Relaxed crystal structures

Cd2SnGeP4 (I-4), relaxed in r2SCAN+rVV10:
{"group": "I-4", "cell": {"a": 5.82, "c": 11.184}, "sites": [["Cd", "2a", 0, 0, 0], ["Cd", "2c", 0, 0.5, 0.25], ["Sn", "2b", 0, 0, 0.5], ["Ge", "2d", 0, 0.5, 0.75], ["P", "8g", 0.2301, 0.2649, 0.6309]]}

Cd2Sn2SbP3 (C2), relaxed in r2SCAN+rVV10:
{"group": "C2", "cell": {"a": 13.27, "b": 6.034, "c": 6.093, "beta": 116.64}, "sites": [["Cd", "4c", 0.1359, 0, 0.8633], ["Sn", "4c", 0.1287, 0.5337, 0.391], ["Sb", "2a", 0, 0.2605, 0], ["P", "2b", 0, 0.7678, 0.5], ["P", "4c", 0.2504, 0.274, 0.7394]]}

Hg2GeSiP4 (I-4), relaxed in r2SCAN+rVV10:
{"group": "I-4", "cell": {"a": 5.67, "c": 10.699}, "sites": [["Hg", "2a", 0, 0, 0], ["Hg", "2c", 0, 0.5, 0.25], ["Ge", "2b", 0, 0, 0.5], ["Si", "2d", 0, 0.5, 0.75], ["P", "8g", 0.213, 0.2563, 0.628]]}
